Relaxed surfaces of CsBa6O6 (P4/mmm)

Miller indices refer to the conventional cell with roughly a = 5.4 Å, c = 11.5 Å. A slab's termination, or an adsorbate's site, needn't be the most stable one. Unless it was free, the lattice is the bulk crystal's, which may come from another functional.

A (001) slab (12 Ba, 2 Cs and 12 O atoms), relaxed in r2SCAN+rVV10:
26
Lattice="5.4246 0 0 0 10.8491 0 0 0 28.6371" pbc="T T F"
Cs 0 0 8.324
O 0 0 11.336
Ba 2.712 0 11.534
Ba 0 2.767 11.542
Ba 2.712 5.425 11.538
Ba 0 8.082 11.542
O 2.712 2.722 11.694
O 2.712 8.127 11.694
O 0 5.425 11.795
Ba 0 0 14.245
O 2.712 0 14.272
O 0 2.712 14.319
Ba 2.712 2.712 14.319
O 0 8.137 14.319
Ba 2.712 8.137 14.319
Ba 0 5.425 14.392
O 2.712 5.425 14.365
O 0 0 16.842
O 2.712 2.702 16.943
O 2.712 8.147 16.943
Ba 2.712 0 17.1
Ba 0 2.658 17.095
Ba 2.712 5.425 17.103
Ba 0 8.191 17.095
O 0 5.425 17.301
Cs 0 5.425 20.313

A (102) slab (18 Ba, 3 Cs and 18 O atoms), relaxed in r2SCAN+rVV10 with the first 15 atoms held:
39
Lattice="5.4246 0 0 0 16.3688 0 0 0 30.4057" pbc="T T F"
Ba 0 5.302 12.443
O 2.712 5.428 12.555
O 0 11.25 14.086
Ba 2.712 11.257 14.092
O 0 7.38 14.283
Ba 2.712 7.38 14.283
O 0 3.511 14.48
Ba 2.712 3.504 14.474
O 2.712 9.333 16.011
Ba 0 9.459 16.123
Ba 0 5.583 16.314
O 2.712 5.583 16.314
Cs 0 13.767 16.314
Ba 0 1.706 16.505
O 2.712 1.833 16.617
Cs 0 4.863 8.191
Ba 0 9.037 8.48
O 2.712 8.956 8.696
Ba 2.712 11.091 10.102
O 0 7.14 10.235
O 0 10.93 10.288
Ba 2.712 7.154 10.426
Ba 0 12.91 12.021
O 2.712 12.676 12.06
Cs 0 1.209 12.224
O 2.712 9.215 12.171
Ba 0 9.182 12.261
O 0 7.546 17.98
Ba 2.712 7.702 18.149
Ba 2.712 3.811 18.325
O 0 16.365 18.325
O 0 3.672 18.389
Ba 2.712 0.02 18.492
O 2.712 5.687 20.215
Ba 0 5.828 20.194
O 2.712 1.955 20.268
Ba 0 1.837 20.36
O 0 3.918 21.805
Ba 2.712 3.909 22.029
